Relaxed structures from a DFT study of interstitial Se inside the layer in free-standing monolayer WSe2 (2H) under 4% biaxial tension

They can include metastable forms and reference structures, such as a clean host or a free molecule. Learned potentials proposed many of the starting structures, and made any amorphous part.

A slab (Se73W36, charge -2), relaxed in r2SCAN+rVV10:
109
Lattice="20.5869 0 0 -10.2934 17.8287 0 0 0 19" pbc="T T F"
Se 3.43 2.03 7.313
Se 6.859 1.971 7.308
Se 10.295 1.964 7.305
Se 13.73 1.971 7.309
Se 17.159 2.03 7.314
Se 8.573 4.942 7.293
Se 12.016 4.942 7.294
Se -1.71 5.004 7.316
Se 1.712 5.004 7.315
Se 5.134 4.975 7.296
Se 15.455 4.976 7.297
Se 6.834 7.926 7.331
Se 10.295 7.913 7.34
Se 13.755 7.926 7.333
Se -3.428 7.973 7.343
Se 0.001 7.978 7.34
Se 3.43 7.973 7.342
Se -1.721 16.828 7.346
Se 1.723 16.829 7.346
Se 0.001 2.021 7.358
Se -5.187 10.946 7.436
Se -1.727 10.938 7.376
Se 1.73 10.938 7.376
Se 5.19 10.946 7.435
Se -3.466 13.883 7.408
Se 0.001 13.884 7.375
Se 3.468 13.883 7.407
Se -5.158 16.824 7.385
Se 5.16 16.825 7.384
Se -8.583 16.884 7.445
Se 8.585 16.886 7.444
Se 8.605 10.899 7.518
Se 11.985 10.9 7.519
Se -6.939 13.892 7.524
Se 6.943 13.892 7.524
Se 10.294 13.799 7.942
W 10.295 0.004 8.947
W -1.724 3.041 8.943
W 1.727 3.041 8.943
W 5.156 3.007 8.918
W 8.578 2.967 8.913
W 12.011 2.967 8.914
W 15.433 3.006 8.919
W 6.851 5.926 8.918
W 10.294 5.907 8.918
W 13.738 5.926 8.919
W -3.429 5.974 8.933
W 0.001 5.989 8.94
W 3.431 5.974 8.932
W 6.868 0.015 8.958
W 13.721 0.016 8.958
W 0.001 0.103 9.037
W 3.465 0.106 8.977
W 17.124 0.106 8.978
W 8.54 8.816 8.986
W 12.049 8.817 8.987
W -5.137 8.915 8.985
W -1.712 8.945 8.97
W 1.715 8.945 8.969
W 5.139 8.915 8.984
W -3.428 11.904 9.021
W 0.001 11.908 8.991
W 3.431 11.904 9.02
W -1.718 14.874 8.991
W 1.72 14.874 8.991
W 6.869 11.871 9.125
W 13.721 11.872 9.126
W -5.154 14.875 9.054
W 5.157 14.875 9.054
W -8.488 15.068 9.212
W 8.49 15.07 9.212
W 10.294 11.59 9.319
Se 6.869 2.011 10.544
Se 10.294 1.995 10.539
Se 13.72 2.011 10.544
Se 8.574 4.93 10.53
Se 12.014 4.93 10.531
Se 5.145 4.966 10.541
Se 15.443 4.966 10.542
Se 0.001 2.116 10.588
Se 3.462 2.092 10.566
Se 17.127 2.092 10.567
Se -1.717 5.01 10.557
Se 1.72 5.01 10.556
Se 6.82 7.838 10.583
Se 10.294 7.823 10.576
Se 13.769 7.839 10.583
Se -3.416 7.926 10.58
Se 0.001 7.948 10.578
Se 3.418 7.926 10.579
Se -1.701 10.906 10.611
Se 1.704 10.906 10.611
Se -3.409 13.89 10.637
Se 0.002 13.89 10.605
Se 3.412 13.89 10.636
Se -5.125 16.905 10.607
Se -1.709 16.869 10.581
Se 1.711 16.869 10.581
Se 5.126 16.905 10.607
Se 8.432 10.622 10.724
Se 12.157 10.623 10.724
Se -5.097 10.869 10.657
Se 5.1 10.868 10.656
Se -6.829 13.891 10.74
Se 6.832 13.892 10.74
Se -8.472 17.129 10.692
Se 8.474 17.13 10.692
Se 10.293 14.863 11.088
Se 10.291 12.667 11.707

A slab (Se73W36, charge -2, net moment 2 μB), relaxed in r2SCAN+rVV10:
109
Lattice="20.5869 0 0 -10.2934 17.8287 0 0 0 19" pbc="T T F"
Se 6.858 1.978 7.737
Se 10.294 1.977 7.704
Se 13.73 1.978 7.736
Se 5.137 4.972 7.731
Se 8.575 4.954 7.704
Se 12.013 4.954 7.704
Se 15.451 4.972 7.731
Se 6.84 7.922 7.731
Se 10.294 7.929 7.736
Se 13.748 7.922 7.731
Se -1.702 16.819 7.731
Se 1.704 16.819 7.731
Se 3.414 2.022 7.82
Se 17.174 2.022 7.82
Se -1.705 4.947 7.81
Se 1.707 4.947 7.81
Se -3.416 7.931 7.757
Se 0.001 7.925 7.768
Se 3.418 7.931 7.756
Se -5.145 10.906 7.81
Se -1.714 10.895 7.768
Se 1.716 10.895 7.768
Se 5.147 10.906 7.81
Se 8.534 10.889 7.82
Se 12.055 10.889 7.82
Se -3.439 13.861 7.811
Se 0.001 13.851 7.757
Se 3.441 13.861 7.811
Se -5.119 16.802 7.82
Se 5.121 16.802 7.82
Se 0.001 1.984 7.897
Se -6.858 13.865 7.897
Se 6.86 13.865 7.897
Se 10.294 13.838 8.177
Se -8.553 16.852 8.176
Se 8.554 16.852 8.176
W 10.294 0.002 9.336
W 8.589 2.977 9.324
W 11.999 2.977 9.324
W 6.865 5.941 9.336
W 10.294 5.93 9.324
W 13.724 5.941 9.336
W 5.174 3.024 9.369
W 15.414 3.023 9.369
W -3.442 5.964 9.379
W 0.001 5.976 9.411
W 3.444 5.964 9.379
W -5.133 8.893 9.379
W -1.708 8.918 9.383
W 1.71 8.918 9.383
W 5.135 8.893 9.379
W 8.547 8.864 9.368
W 12.042 8.864 9.368
W -3.401 11.869 9.411
W 0.001 11.878 9.384
W 3.403 11.869 9.411
W -1.69 14.856 9.379
W 1.692 14.856 9.379
W -3.372 17.825 9.369
W 3.373 17.825 9.369
W 3.648 0.124 9.488
W 16.94 0.124 9.488
W -1.705 3.021 9.488
W 1.707 3.021 9.488
W 10.294 11.635 9.487
W -6.813 11.868 9.488
W 6.815 11.868 9.488
W -5.107 14.824 9.488
W 5.109 14.824 9.488
W 0.001 0.301 9.767
W -8.316 14.706 9.767
W 8.318 14.706 9.767
Se 10.294 15.847 10.662
Se 10.294 1.992 10.942
Se 8.589 4.946 10.942
Se 12 4.946 10.942
Se 6.907 2.006 10.961
Se 13.682 2.006 10.961
Se -1.741 5.04 11.036
Se 1.743 5.04 11.036
Se 5.18 4.989 10.982
Se 15.408 4.988 10.982
Se -3.425 7.927 10.998
Se 3.426 7.927 10.998
Se 6.848 7.877 10.982
Se 10.294 7.873 10.961
Se 13.741 7.877 10.982
Se 0.001 7.95 11.014
Se -5.083 10.828 11.036
Se 5.085 10.828 11.036
Se -1.692 10.882 11.014
Se 1.693 10.882 11.014
Se -3.341 13.845 11.037
Se 3.343 13.845 11.037
Se 0.001 13.86 10.998
Se -1.667 16.848 10.982
Se 1.668 16.848 10.982
Se 3.531 2.122 11.064
Se 17.057 2.122 11.064
Se 8.506 10.738 11.064
Se 12.082 10.738 11.064
Se -4.974 16.854 11.065
Se 4.976 16.854 11.064
Se 0.001 2.252 11.269
Se 10.294 13.322 11.295
Se -6.626 13.731 11.269
Se 6.628 13.731 11.269
Se -8.107 17.111 11.296
Se 8.108 17.11 11.296

A slab (Se73W36, charge -2), relaxed in r2SCAN+rVV10:
109
Lattice="20.5869 0 0 -10.2934 17.8287 0 0 0 19" pbc="T T F"
Se 9.054 16.576 7.448
Se 15.434 5.214 7.797
Se 1.497 16.724 7.798
Se -0.046 1.929 7.944
Se 13.866 1.908 7.945
Se 3.427 1.993 7.882
Se 6.867 1.993 7.885
Se 10.329 1.967 7.9
Se 17.138 2.272 7.876
Se 8.598 4.949 7.886
Se 12.044 4.942 7.899
Se 1.714 4.959 7.888
Se 5.152 4.96 7.886
Se -1.702 5.093 7.862
Se 3.439 7.927 7.878
Se 6.864 7.927 7.886
Se 10.292 7.926 7.885
Se -3.416 8.023 7.875
Se 0.015 7.963 7.873
Se 13.711 7.999 7.876
Se -5.138 10.92 7.871
Se -1.724 10.91 7.866
Se 1.699 10.877 7.874
Se 5.148 10.904 7.885
Se 8.571 10.904 7.88
Se 12.034 10.893 7.868
Se -6.804 13.842 7.862
Se -0.068 13.818 7.874
Se 3.328 13.797 7.861
Se 10.401 13.79 7.89
Se -3.439 13.86 7.871
Se 6.891 13.945 7.947
Se 4.9 16.726 7.872
Se -8.447 16.792 7.887
Se -5.123 16.83 7.869
Se -1.778 16.825 7.875
W 3.504 0.005 9.499
W 6.841 0.001 9.498
W 15.806 0.788 9.499
W 12.08 2.94 9.498
W 1.715 2.975 9.499
W 5.144 2.978 9.498
W 8.596 2.966 9.498
W -1.707 3.173 9.499
W 15.476 3.399 9.499
W 6.877 5.942 9.498
W 10.313 5.944 9.498
W 0.013 6.007 9.499
W 3.431 5.955 9.498
W 13.745 6.04 9.498
W -3.439 6.071 9.498
W 1.723 8.918 9.498
W 5.143 8.92 9.498
W 8.577 8.926 9.498
W 12.003 8.948 9.498
W -5.147 8.973 9.498
W -1.695 8.965 9.498
W 10.329 11.827 9.499
W -6.844 11.886 9.499
W -3.428 11.893 9.498
W -0.025 11.859 9.498
W 3.396 11.855 9.499
W 6.864 11.89 9.499
W -8.476 14.807 9.499
W -1.756 14.841 9.498
W 1.611 14.812 9.498
W 4.981 14.773 9.499
W -5.128 14.853 9.499
W 8.787 14.937 9.5
Se 7.798 17.305 9.5
W 3.091 17.596 9.499
W 10.348 17.621 9.5
W -0.065 17.771 9.498
Se -0.046 1.93 11.054
Se 13.866 1.908 11.052
Se 3.427 1.993 11.115
Se 6.868 1.993 11.111
Se 10.329 1.967 11.096
Se 17.138 2.272 11.121
Se 8.598 4.949 11.11
Se 12.044 4.942 11.097
Se 1.714 4.959 11.109
Se 5.152 4.961 11.11
Se -1.702 5.094 11.135
Se 3.439 7.927 11.119
Se 6.864 7.926 11.11
Se 10.292 7.926 11.112
Se -3.417 8.023 11.122
Se 0.015 7.963 11.124
Se 13.711 7.998 11.12
Se -5.138 10.92 11.125
Se -1.724 10.91 11.13
Se 1.699 10.877 11.123
Se 5.148 10.904 11.112
Se 8.571 10.904 11.117
Se 12.034 10.893 11.13
Se -6.804 13.842 11.136
Se -0.068 13.818 11.123
Se 3.327 13.797 11.136
Se 10.401 13.79 11.109
Se -3.439 13.86 11.126
Se 6.891 13.944 11.051
Se 4.9 16.727 11.126
Se -8.446 16.792 11.111
Se -5.123 16.83 11.128
Se -1.778 16.825 11.121
Se 15.434 5.214 11.2
Se 1.497 16.725 11.198
Se 9.055 16.576 11.552

A slab (Se73W36, charge -2), relaxed in HSE06:
109
Lattice="20.5122 0 0 -10.2561 17.7641 0 0 0 19" pbc="T T F"
Se 9.052 16.475 7.487
Se 15.386 5.191 7.815
Se 1.484 16.657 7.806
Se 3.413 1.987 7.885
Se 6.843 1.981 7.889
Se 10.29 1.959 7.907
Se 17.078 2.245 7.885
Se 1.707 4.936 7.89
Se 5.135 4.937 7.893
Se 8.567 4.926 7.892
Se 12.011 4.915 7.908
Se -1.691 5.087 7.852
Se 0.009 7.93 7.882
Se 3.427 7.895 7.889
Se 6.846 7.895 7.891
Se 10.262 7.884 7.891
Se -3.404 7.987 7.877
Se 13.67 7.962 7.877
Se 1.673 10.824 7.872
Se 12.003 10.836 7.879
Se -5.114 10.87 7.874
Se -1.726 10.863 7.872
Se 5.117 10.872 7.91
Se 8.553 10.856 7.894
Se 3.283 13.731 7.859
Se 10.398 13.721 7.885
Se -6.766 13.777 7.864
Se -3.43 13.803 7.874
Se -0.082 13.76 7.883
Se 6.871 13.881 7.948
Se 4.876 16.624 7.913
Se -8.416 16.721 7.898
Se -5.105 16.768 7.878
Se -1.774 16.758 7.881
Se -0.062 1.93 7.96
Se 13.829 1.881 7.955
W 3.489 0.008 9.502
W 6.818 0.001 9.502
W 15.76 0.777 9.504
W 12.039 2.917 9.503
W 1.706 2.962 9.502
W 5.129 2.96 9.502
W 8.559 2.952 9.502
W -1.727 3.199 9.503
W 15.421 3.367 9.504
W 3.418 5.924 9.502
W 6.853 5.919 9.502
W 10.281 5.909 9.502
W 0.011 5.979 9.502
W 13.704 6.024 9.503
W -3.409 6.052 9.503
W -5.124 8.933 9.502
W -1.703 8.926 9.502
W 1.707 8.886 9.502
W 5.134 8.881 9.502
W 8.556 8.878 9.502
W 11.972 8.893 9.502
W -6.802 11.832 9.502
W -3.421 11.845 9.502
W -0.034 11.801 9.502
W 3.332 11.814 9.502
W 10.314 11.79 9.502
W 6.854 11.863 9.502
W 4.952 14.628 9.503
W -8.427 14.732 9.502
W 1.589 14.747 9.503
W -5.108 14.79 9.502
W -1.762 14.78 9.502
W 8.774 14.802 9.501
Se 7.768 17.197 9.503
W 3.072 17.524 9.504
W 10.32 17.576 9.501
W -0.074 17.71 9.503
Se -0.062 1.929 11.043
Se 13.828 1.881 11.052
Se 3.412 1.986 11.119
Se 6.843 1.981 11.116
Se 10.29 1.959 11.099
Se 17.078 2.245 11.122
Se 1.707 4.936 11.114
Se 5.135 4.937 11.111
Se 8.567 4.926 11.112
Se 12.011 4.916 11.097
Se 0.009 7.93 11.122
Se 3.427 7.895 11.115
Se 6.846 7.895 11.113
Se 10.262 7.884 11.114
Se -3.404 7.987 11.127
Se 13.669 7.963 11.128
Se 1.673 10.824 11.132
Se 12.002 10.836 11.125
Se -5.114 10.87 11.13
Se -1.726 10.863 11.132
Se 5.117 10.871 11.094
Se 8.553 10.857 11.11
Se 3.283 13.731 11.147
Se 10.398 13.721 11.118
Se -6.766 13.778 11.14
Se -3.43 13.803 11.13
Se -0.082 13.759 11.122
Se 6.872 13.881 11.056
Se 4.875 16.623 11.094
Se -8.416 16.721 11.105
Se -5.105 16.768 11.127
Se -1.774 16.758 11.124
Se -1.691 5.087 11.154
Se 15.386 5.192 11.191
Se 1.483 16.656 11.2
Se 9.048 16.477 11.513

A slab (Se73W36), relaxed in r2SCAN+rVV10:
109
Lattice="20.5869 0 0 -10.2934 17.8287 0 0 0 19" pbc="T T F"
Se 8.58 16.838 6.806
Se 0.008 1.982 8.932
Se 3.431 1.981 8.939
Se 6.863 1.982 8.932
Se 10.294 1.982 8.931
Se 13.725 1.981 8.938
Se 17.149 1.982 8.931
Se -1.715 4.946 8.936
Se 1.718 4.954 8.931
Se 5.148 4.952 8.932
Se 8.578 4.952 8.933
Se 12.008 4.952 8.931
Se 15.439 4.955 8.93
Se -3.431 7.923 8.928
Se 0 7.923 8.928
Se 3.432 7.923 8.931
Se 6.864 7.923 8.931
Se 10.293 7.923 8.932
Se 13.724 7.924 8.932
Se -5.147 10.896 8.929
Se -1.715 10.895 8.929
Se 1.716 10.895 8.928
Se 5.146 10.893 8.93
Se 8.579 10.895 8.939
Se 12.01 10.893 8.931
Se -6.867 13.87 8.937
Se -3.431 13.867 8.928
Se 0.001 13.867 8.928
Se 3.436 13.87 8.935
Se 6.865 13.86 8.931
Se 10.292 13.86 8.932
Se -8.572 16.844 8.932
Se -5.144 16.839 8.931
Se -1.715 16.839 8.931
Se 1.713 16.839 8.93
Se 5.142 16.844 8.931
Se 8.578 16.838 9.043
W -1.715 8.913 10.549
W 1.714 8.915 10.55
W -3.432 11.886 10.549
W 0.001 11.886 10.549
W 0.059 0.033 10.576
W 6.863 0.001 10.553
W 10.294 0.001 10.552
W 17.097 0.034 10.574
W 1.712 2.979 10.557
W 5.15 2.973 10.554
W 8.578 2.97 10.553
W 12.006 2.973 10.554
W 15.445 2.98 10.556
W 18.871 2.962 10.556
W -3.434 5.945 10.551
W 0.004 5.945 10.552
W 3.433 5.942 10.552
W 6.862 5.943 10.553
W 10.295 5.943 10.553
W 13.724 5.943 10.552
W -5.145 8.915 10.55
W 5.148 8.914 10.552
W 8.578 8.911 10.554
W 12.008 8.914 10.553
W -6.862 11.882 10.552
W 3.431 11.882 10.551
W 6.854 11.886 10.557
W 10.303 11.885 10.557
W 8.578 14.789 10.575
W -5.143 14.859 10.552
W -1.715 14.855 10.55
W 1.712 14.859 10.551
W 5.155 14.862 10.556
W 12.001 14.862 10.558
W -6.857 17.821 10.557
W 3.427 17.821 10.556
Se 8.577 16.838 12.135
Se 0.007 2.002 12.194
Se 3.434 1.982 12.173
Se 6.864 1.981 12.175
Se 10.293 1.981 12.175
Se 13.723 1.982 12.172
Se 17.148 2.002 12.193
Se -1.715 4.953 12.169
Se 1.718 4.959 12.176
Se 5.148 4.953 12.175
Se 8.578 4.952 12.173
Se 12.009 4.953 12.174
Se 15.439 4.959 12.175
Se -3.43 7.925 12.172
Se 0 7.925 12.172
Se 3.43 7.925 12.171
Se 6.862 7.923 12.175
Se 10.294 7.923 12.175
Se 13.726 7.924 12.171
Se -5.145 10.895 12.172
Se -1.715 10.895 12.169
Se 1.715 10.895 12.171
Se 5.142 10.891 12.175
Se 8.578 10.893 12.173
Se 12.015 10.89 12.176
Se 10.308 13.85 12.194
Se -6.861 13.866 12.169
Se -3.43 13.865 12.172
Se 0 13.865 12.171
Se 3.431 13.866 12.168
Se 6.848 13.85 12.193
Se -8.556 16.834 12.194
Se -5.139 16.836 12.176
Se -1.715 16.837 12.171
Se 1.709 16.836 12.175
Se 5.126 16.834 12.193

A slab (Se73W36), relaxed in HSE06:
109
Lattice="20.5122 0 0 -10.2561 17.7641 0 0 0 19" pbc="T T F"
Se 8.551 16.776 6.803
Se 0.009 1.977 8.943
Se 6.838 1.975 8.946
Se 10.256 1.975 8.946
Se 17.086 1.978 8.941
Se -1.708 4.929 8.949
Se 1.712 4.937 8.945
Se 5.13 4.934 8.946
Se 8.547 4.934 8.948
Se 11.965 4.934 8.946
Se 15.383 4.938 8.943
Se -3.418 7.895 8.943
Se 0.001 7.895 8.943
Se 3.42 7.895 8.946
Se 6.839 7.894 8.946
Se 10.256 7.894 8.946
Se 13.675 7.895 8.946
Se -5.128 10.856 8.943
Se -1.709 10.856 8.944
Se 1.71 10.855 8.942
Se 5.127 10.852 8.943
Se 11.968 10.853 8.945
Se -3.419 13.817 8.943
Se 0 13.816 8.942
Se 3.423 13.819 8.948
Se 6.839 13.808 8.941
Se 10.257 13.808 8.943
Se -8.538 16.782 8.944
Se -5.124 16.777 8.945
Se -1.709 16.778 8.946
Se 1.705 16.777 8.944
Se 5.121 16.783 8.941
Se 3.419 1.974 8.953
Se 13.674 1.974 8.951
Se 8.549 10.855 8.952
Se -6.842 13.819 8.951
Se 8.548 16.777 9.045
W 0.055 0.031 10.578
W 6.838 0.001 10.564
W 10.256 0.001 10.563
W 17.039 0.032 10.576
W 1.705 2.969 10.566
W 5.132 2.963 10.565
W 8.547 2.959 10.564
W 11.963 2.962 10.564
W 15.389 2.969 10.564
W 18.803 2.95 10.564
W -3.421 5.924 10.561
W 0.004 5.923 10.562
W 3.42 5.921 10.563
W 6.837 5.922 10.564
W 10.258 5.922 10.564
W 13.674 5.921 10.563
W -5.126 8.883 10.561
W -1.709 8.881 10.56
W 1.708 8.883 10.561
W 5.13 8.881 10.563
W 8.547 8.879 10.565
W 11.965 8.881 10.564
W -6.837 11.839 10.562
W -3.419 11.843 10.561
W 0.002 11.843 10.56
W 3.419 11.838 10.561
W 6.829 11.843 10.565
W 10.266 11.843 10.567
W 8.547 14.741 10.577
W -5.124 14.805 10.563
W -1.709 14.801 10.561
W 1.706 14.805 10.561
W 5.137 14.808 10.562
W 11.957 14.809 10.566
W -6.832 17.756 10.566
W 3.414 17.756 10.564
Se 8.546 16.777 12.138
Se 0.007 1.992 12.196
Se 3.421 1.975 12.179
Se 6.839 1.974 12.182
Se 10.256 1.974 12.182
Se 13.674 1.974 12.177
Se 17.086 1.992 12.195
Se -1.709 4.934 12.174
Se 1.711 4.941 12.183
Se 5.129 4.935 12.182
Se 8.547 4.934 12.18
Se 11.966 4.935 12.182
Se 15.384 4.941 12.181
Se -3.417 7.896 12.179
Se 0 7.896 12.179
Se 3.418 7.896 12.178
Se 6.837 7.894 12.182
Se 10.257 7.894 12.182
Se 13.677 7.895 12.178
Se -5.126 10.855 12.179
Se -1.708 10.856 12.176
Se 1.709 10.856 12.178
Se 5.124 10.852 12.181
Se 8.547 10.855 12.178
Se 11.971 10.851 12.183
Se -6.837 13.817 12.176
Se -3.417 13.815 12.179
Se 0 13.815 12.178
Se 3.42 13.817 12.173
Se 6.825 13.802 12.194
Se 10.268 13.802 12.197
Se -8.527 16.775 12.197
Se -5.121 16.775 12.183
Se -1.709 16.776 12.179
Se 1.704 16.775 12.181
Se 5.109 16.774 12.194

A slab (Se73W36, charge -1, net moment 1 μB), relaxed in HSE06:
109
Lattice="20.5122 0 0 -10.2561 17.7641 0 0 0 19" pbc="T T F"
Se 9.111 16.452 7.47
Se 17.072 2.277 7.848
Se 15.359 5.154 7.827
Se 4.854 16.645 7.849
Se 1.507 16.691 7.828
Se 3.412 1.982 7.884
Se 6.834 1.984 7.888
Se 10.265 1.976 7.891
Se 1.695 4.932 7.897
Se 5.122 4.94 7.89
Se 8.545 4.937 7.889
Se 11.969 4.927 7.891
Se -1.709 5.095 7.853
Se 0.004 7.935 7.882
Se 3.417 7.897 7.887
Se 6.831 7.9 7.89
Se 10.247 7.895 7.888
Se 13.658 7.947 7.879
Se -3.418 7.982 7.877
Se 1.678 10.834 7.882
Se 11.993 10.833 7.879
Se -5.117 10.865 7.876
Se -1.724 10.865 7.875
Se 5.124 10.871 7.897
Se 8.536 10.859 7.884
Se 3.281 13.737 7.855
Se 10.395 13.72 7.894
Se -6.755 13.77 7.858
Se -3.42 13.804 7.876
Se -0.075 13.774 7.877
Se -8.392 16.706 7.893
Se -5.094 16.766 7.879
Se -1.762 16.767 7.88
Se -0.062 1.916 7.953
Se 13.768 1.921 7.955
Se 6.857 13.901 7.953
W 3.495 0.003 9.503
W 6.829 0.002 9.504
W 15.907 0.687 9.489
W 1.7 2.945 9.503
W 11.988 2.948 9.503
W 5.122 2.964 9.503
W 8.548 2.962 9.503
W -1.706 3.2 9.502
W 15.412 3.307 9.503
W 3.411 5.926 9.504
W 6.834 5.924 9.503
W 10.256 5.921 9.503
W -0.002 5.985 9.505
W 13.653 6 9.504
W -3.437 6.051 9.505
W -5.134 8.924 9.505
W -1.708 8.924 9.505
W 1.705 8.885 9.505
W 5.122 8.888 9.504
W 8.541 8.887 9.503
W 11.96 8.89 9.504
W -6.806 11.831 9.504
W -3.42 11.844 9.505
W -0.035 11.822 9.506
W 3.364 11.813 9.505
W 10.292 11.777 9.503
W 6.847 11.861 9.503
W -8.405 14.722 9.503
W 4.924 14.684 9.502
W -5.102 14.783 9.504
W -1.748 14.789 9.505
W 1.589 14.756 9.505
W 8.769 14.83 9.501
Se 7.797 17.211 9.496
W 3.133 17.569 9.503
W 10.345 17.559 9.501
W -0.079 17.745 9.504
Se 13.76 1.926 11.05
Se -0.063 1.915 11.051
Se 3.411 1.982 11.123
Se 6.834 1.984 11.119
Se 10.265 1.977 11.115
Se 17.068 2.265 11.147
Se 1.695 4.931 11.111
Se 5.122 4.939 11.118
Se 8.545 4.937 11.117
Se 11.967 4.927 11.115
Se 0.004 7.934 11.129
Se 3.418 7.896 11.122
Se 6.831 7.899 11.118
Se 10.246 7.894 11.119
Se 13.657 7.947 11.129
Se -3.419 7.982 11.134
Se 1.678 10.834 11.129
Se 11.992 10.834 11.128
Se -5.118 10.865 11.133
Se -1.724 10.865 11.136
Se 5.125 10.872 11.111
Se 8.537 10.86 11.123
Se 10.394 13.721 11.111
Se -6.756 13.77 11.149
Se -3.421 13.804 11.133
Se -0.075 13.775 11.134
Se 6.858 13.902 11.051
Se -8.394 16.707 11.111
Se 4.864 16.654 11.146
Se -5.095 16.767 11.128
Se -1.763 16.768 11.129
Se -1.71 5.092 11.155
Se 15.359 5.152 11.181
Se 3.283 13.739 11.154
Se 1.509 16.692 11.181
Se 9.108 16.455 11.53

A slab (Se73W36, charge -2), relaxed in HSE06:
109
Lattice="20.5122 0 0 -10.2561 17.7641 0 0 0 19" pbc="T T F"
Se 3.416 2.03 7.316
Se 6.832 1.963 7.316
Se 10.256 1.956 7.312
Se 13.68 1.962 7.314
Se 17.099 2.018 7.321
Se 8.539 4.923 7.301
Se 11.974 4.923 7.3
Se -1.704 4.984 7.318
Se 1.705 4.986 7.319
Se 5.111 4.96 7.299
Se 15.399 4.953 7.302
Se -3.414 7.943 7.347
Se 0.003 7.949 7.342
Se 3.42 7.947 7.347
Se 6.806 7.896 7.333
Se 10.251 7.884 7.349
Se 13.704 7.896 7.344
Se -0.001 2.01 7.367
Se -5.162 10.903 7.436
Se -1.718 10.898 7.382
Se 1.726 10.9 7.379
Se 5.178 10.915 7.448
Se -3.454 13.833 7.418
Se 0.002 13.835 7.382
Se 3.455 13.833 7.412
Se -8.552 16.832 7.449
Se -5.149 16.768 7.398
Se -1.717 16.767 7.353
Se 1.716 16.769 7.352
Se 5.141 16.762 7.394
Se 8.573 10.862 7.53
Se 11.937 10.858 7.534
Se -6.917 13.836 7.543
Se 6.921 13.847 7.534
Se 8.555 16.814 7.456
Se 10.27 13.755 7.958
W 10.255 0.003 8.95
W -1.719 3.031 8.945
W 1.722 3.031 8.945
W 5.132 3.001 8.92
W 8.545 2.956 8.916
W 11.968 2.956 8.916
W 15.378 2.991 8.921
W -3.415 5.949 8.933
W 6.819 5.906 8.919
W 10.257 5.884 8.92
W 13.691 5.9 8.921
W 0 5.968 8.94
W 3.418 5.953 8.933
W 6.843 0.015 8.962
W 13.669 0.016 8.961
W 0.002 0.098 9.045
W 3.438 0.122 8.983
W 17.064 0.102 8.983
W 8.497 8.781 8.989
W 11.998 8.781 8.993
W -5.113 8.885 8.987
W -1.702 8.91 8.969
W 1.71 8.914 8.97
W 5.125 8.882 8.986
W -3.416 11.854 9.022
W 0.006 11.863 8.992
W 3.415 11.864 9.023
W -1.71 14.821 8.994
W 1.716 14.821 8.993
W 6.851 11.842 9.136
W 13.685 11.808 9.129
W -5.137 14.82 9.059
W 5.134 14.819 9.059
W -8.448 15.043 9.222
W 8.458 15.008 9.225
W 10.246 11.549 9.329
Se 6.841 2.006 10.541
Se 10.255 1.988 10.537
Se 13.67 2.003 10.544
Se 8.539 4.913 10.527
Se 11.972 4.911 10.529
Se 15.389 4.945 10.54
Se 5.123 4.951 10.54
Se -0.001 2.11 10.586
Se 3.448 2.094 10.569
Se 17.068 2.083 10.567
Se -1.711 4.992 10.555
Se 1.713 4.994 10.554
Se 6.791 7.807 10.584
Se 10.25 7.793 10.574
Se 13.72 7.808 10.578
Se -3.4 7.895 10.576
Se 0.003 7.919 10.574
Se 3.407 7.899 10.575
Se -1.691 10.863 10.607
Se 1.699 10.865 10.61
Se -3.396 13.838 10.633
Se 0.002 13.839 10.603
Se 3.395 13.838 10.638
Se -5.115 16.849 10.603
Se -1.704 16.808 10.582
Se 1.704 16.81 10.581
Se 5.106 16.845 10.606
Se 8.396 10.578 10.728
Se 12.113 10.582 10.721
Se -5.07 10.821 10.661
Se 5.082 10.832 10.653
Se -6.801 13.833 10.734
Se -8.444 17.084 10.703
Se 8.443 17.063 10.7
Se 6.796 13.85 10.751
Se 10.269 14.812 11.086
Se 10.25 12.621 11.701
